Relaxed point defects in InRu2O6 (P-3m1)

Each is one defect in a periodic cell, named by the atoms that it adds and removes. Nearby atoms may have rearranged, and its site needn't be the most stable one. Unless it was free, the lattice is the bulk crystal's, which may come from another functional.

One O vacancy (In6O35Ru12), relaxed in r2SCAN:
53
Lattice="4.3761 7.5796 0 -8.7522 0 0 0 0 9.8167" pbc="T T T"
O -7.091 0.951 0.916
O -1.654 0.954 0.911
O -4.37 5.665 0.916
O 0.005 3.369 0.991
O -1.456 5.893 1.009
O 1.46 5.89 0.991
O -4.372 0.771 1.268
O -5.891 3.401 1.267
O -2.854 3.4 1.268
In 0.017 5.043 2.335
In -4.383 2.53 2.537
O -1.53 4.233 3.616
O 1.525 4.172 3.598
O -0.055 6.788 3.617
O -5.852 1.666 3.87
O -2.939 1.696 3.883
O 0.015 1.922 3.918
O -4.369 4.235 3.87
O 2.718 6.605 3.918
In -4.331 7.553 4.775
Ru -3.135 0.003 4.886
Ru -7.186 2.707 4.875
Ru -1.57 2.713 4.886
Ru -5.938 4.869 4.875
Ru -2.797 4.905 4.907
Ru -1.271 7.549 4.907
O -7.117 0.939 5.812
O -1.624 0.937 5.774
O -4.372 5.693 5.812
O 0.003 3.385 5.884
O -1.485 5.91 5.931
O 1.446 5.884 5.884
O -4.353 0.752 6.194
O -5.904 3.408 6.171
O -2.828 3.392 6.194
In 0.017 5.043 7.252
In -4.376 2.526 7.431
O -1.509 4.177 8.523
O 1.531 4.169 8.518
O 0.004 6.798 8.523
O -5.823 1.683 8.789
O -2.921 1.686 8.791
O 0.005 1.932 8.848
O -4.369 4.201 8.789
O 2.705 6.609 8.848
O -2.696 6.609 8.852
In -4.373 7.577 9.744
Ru -7.18 2.709 9.799
Ru -1.564 2.711 9.799
Ru -5.936 4.863 9.8
Ru -2.803 4.862 9.801
Ru -1.236 7.576 9.801
Ru 1.246 7.578 9.799
